Relaxed structures from a DFT study of the aqueous cleavage of the Si-O bond of Si(OSiH3)F2-OSiH3 (a cluster model of SiO2) by acid hydrolysis with H3O⁺; 3 further explicit waters

They can include metastable forms and fragments. Learned potentials proposed many of the starting structures.

The reactants' complex (2 F, 15 H, 6 O and 3 Si atoms, charge +1, singlet), relaxed in B3LYP-D4 in a continuum of water:
26
pbc="F F F"
F -1.579 1.219 3.292
Si -1.24 0.294 2.034
F -2.599 -0.495 1.749
O -0.878 1.237 0.791
Si -1.466 2.066 -0.534
O -0.067 -0.688 2.453
Si 0.881 -2.044 2.357
O -0.791 -1.763 -0.499
O 0.595 0.763 -3.57
O 1.281 -0.575 -1.473
O 2.121 1.113 0.274
H -0.325 2.799 -1.116
H -2.522 2.999 -0.082
H -2.016 1.087 -1.496
H 1.638 -2.124 3.625
H 1.81 -1.913 1.215
H 0.018 -3.234 2.197
H -0.754 -2.726 -0.615
H -1.606 -1.489 -0.952
H 0.997 -0.037 -2.293
H 1.329 1.375 0.772
H -0.353 0.668 -3.759
H 0.455 -1.048 -1.099
H 0.727 1.716 -3.44
H 1.629 0.079 -0.765
H 2.718 0.72 0.932

The products' complex (2 F, 15 H, 6 O and 3 Si atoms, charge +1, singlet), relaxed in B3LYP-D4 in a continuum of water:
26
pbc="F F F"
F -3.525 -0.752 -1.089
Si -1.967 -0.563 -0.803
F -1.813 -0.981 0.74
O -1.573 0.972 -0.941
Si -0.745 2.288 -1.51
O 0.906 1.254 1.293
Si -0.173 1.428 2.569
O 0.396 -2.795 1.381
O 1.846 -0.972 0.353
O -1.181 -1.586 -1.75
O 1.408 -1.064 -2.228
H 0.62 1.872 -1.902
H -0.698 3.301 -0.435
H -1.474 2.819 -2.684
H 0.41 2.35 3.571
H -0.345 0.072 3.127
H -1.462 1.962 2.08
H -0.493 -2.41 1.473
H 1.716 -0.995 -0.649
H 0.67 -3.028 2.283
H 1.489 -0.089 0.7
H 1.273 -1.723 0.773
H -0.229 -1.428 -1.987
H 1.929 -1.725 -2.715
H 1.459 2.01 1.037
H 1.559 -0.218 -2.684

An intermediate (2 F, 15 H, 6 O and 3 Si atoms, charge +1, singlet), relaxed in B3LYP-D4 in a continuum of water:
26
pbc="F F F"
F -0.586 3.322 0.061
Si -0.564 1.71 -0.092
F -1.733 1.754 -1.293
O 0.61 1.075 -1.082
Si 0.757 1.122 -2.753
O -1.387 0.712 0.899
Si -2.678 -0.32 0.825
O 1.706 -1.159 -0.023
O 1.276 -0.572 2.476
O 0.729 1.788 1.336
O 0.154 -2.93 -0.94
H -0.209 0.192 -3.378
H 0.535 2.505 -3.227
H 2.14 0.686 -3.041
H -2.509 -1.255 -0.314
H -3.939 0.441 0.666
H -2.698 -1.075 2.097
H 1.061 -1.902 -0.37
H 1.392 -0.297 -0.418
H 1.582 -1.062 0.977
H 0.518 -1.001 2.907
H 2.012 -0.625 3.109
H 1.572 2.238 1.153
H 0.938 0.939 1.82
H 0.069 -3.704 -0.359
H -0.749 -2.581 -1.032

An intermediate (2 F, 15 H, 6 O and 3 Si atoms, charge +1, singlet), relaxed in B3LYP-D4 in a continuum of water:
26
pbc="F F F"
F 0.006 1.756 1.613
Si -0.15 0.238 1.075
F -1.27 -0.147 2.241
O 0.919 -0.926 1.489
Si 1.063 -2.178 2.568
O 1.064 0.678 -0.272
Si 2.452 -0.236 -0.684
O -3.681 -0.713 0.231
O 0.508 2.639 -1.829
O -1.296 -0.006 -0.147
O -1.094 0.479 -2.554
H -0.061 -3.126 2.394
H 1.076 -1.651 3.952
H 2.347 -2.846 2.262
H 3.431 -0.184 0.415
H 2.965 0.47 -1.877
H 2.046 -1.612 -1.021
H 1.263 3.002 -2.322
H -4.204 -0.029 0.683
H -3.753 -1.5 0.797
H 0.072 3.402 -1.413
H 0.873 1.507 -0.846
H -2.276 -0.296 0.064
H -1.169 0.17 -1.204
H -0.58 -0.189 -3.038
H -0.553 1.299 -2.576

An intermediate (2 F, 15 H, 6 O and 3 Si atoms, charge +1, singlet), relaxed in B3LYP-D4 in a continuum of water:
26
pbc="F F F"
F 1.182 1.824 0.964
Si 0.985 0.325 0.388
F 2.567 0.215 -0.111
O -0.809 0.451 0.896
Si -1.64 -0.69 1.866
O 1.041 -0.976 1.375
Si 2.112 -2.162 1.828
O -2.236 2.352 -0.084
O -1.838 0.478 -2.089
O 0.441 0.213 -1.209
O 1.93 0.025 -3.234
H -1.075 -0.699 3.226
H -3.021 -0.162 1.876
H -1.588 -2.012 1.217
H 2.562 -2.914 0.635
H 3.273 -1.556 2.517
H 1.377 -3.055 2.75
H -1.795 3.213 -0.179
H -1.355 1.25 0.56
H -3.064 2.53 0.393
H -2.22 1.185 -1.521
H -2.395 -0.305 -1.951
H -0.58 0.287 -1.57
H 1.104 0.135 -2.01
H 2.518 0.792 -3.339
H 2.523 -0.744 -3.197

An intermediate (2 F, 15 H, 6 O and 3 Si atoms, charge +1, singlet), relaxed in B3LYP-D4 in a continuum of water:
26
pbc="F F F"
F -0.517 2.33 -1.457
Si 0.632 1.517 -0.646
F 1.852 2.44 -1.337
O -0.728 0.485 0.09
Si -0.987 0.21 1.746
O 0.996 1.941 0.897
Si 2.099 2.869 1.711
O -2.242 -0.594 -1.571
O 0.953 -2.308 -0.62
O 1.197 0.103 -1.34
O -1.414 -3.169 -1.084
H 0.214 -0.404 2.341
H -2.117 -0.745 1.762
H -1.366 1.464 2.424
H 1.97 4.289 1.31
H 3.474 2.39 1.436
H 1.792 2.721 3.151
H -1.836 -3.589 -0.315
H -3.183 -0.443 -1.388
H -1.396 0.038 -0.597
H 1.144 -2.374 0.333
H 0.001 -2.666 -0.785
H 1.018 -1.31 -0.901
H 1.982 0.198 -1.903
H -2.094 -1.563 -1.464
H -1.443 -3.832 -1.794

An intermediate (2 F, 15 H, 6 O and 3 Si atoms, charge +1, singlet), relaxed in B3LYP-D4 in a continuum of water:
26
pbc="F F F"
F -1.282 0.286 3.008
Si -0.939 -0.06 1.406
F -1.735 -1.472 1.469
O -1.688 1.266 0.801
Si -2.496 2.605 1.346
O -0.557 -0.475 -0.395
Si -0.921 0.502 -1.744
O 2.739 -1.272 -1.682
O 2.59 0.52 0.013
O 0.709 -0.106 1.654
O 0.587 -2.744 -0.855
H -2.858 3.395 0.149
H -1.617 3.403 2.233
H -3.719 2.201 2.078
H -0.366 -0.268 -2.878
H -2.38 0.651 -1.884
H -0.233 1.798 -1.607
H 2.67 -0.254 -0.736
H 2.357 1.357 -0.427
H 3.581 -1.752 -1.624
H 2.032 -1.923 -1.451
H 1.832 0.281 0.654
H 0.995 0.038 2.57
H -0.127 -1.383 -0.57
H 0.103 -3.317 -1.474
H 0.723 -3.277 -0.054
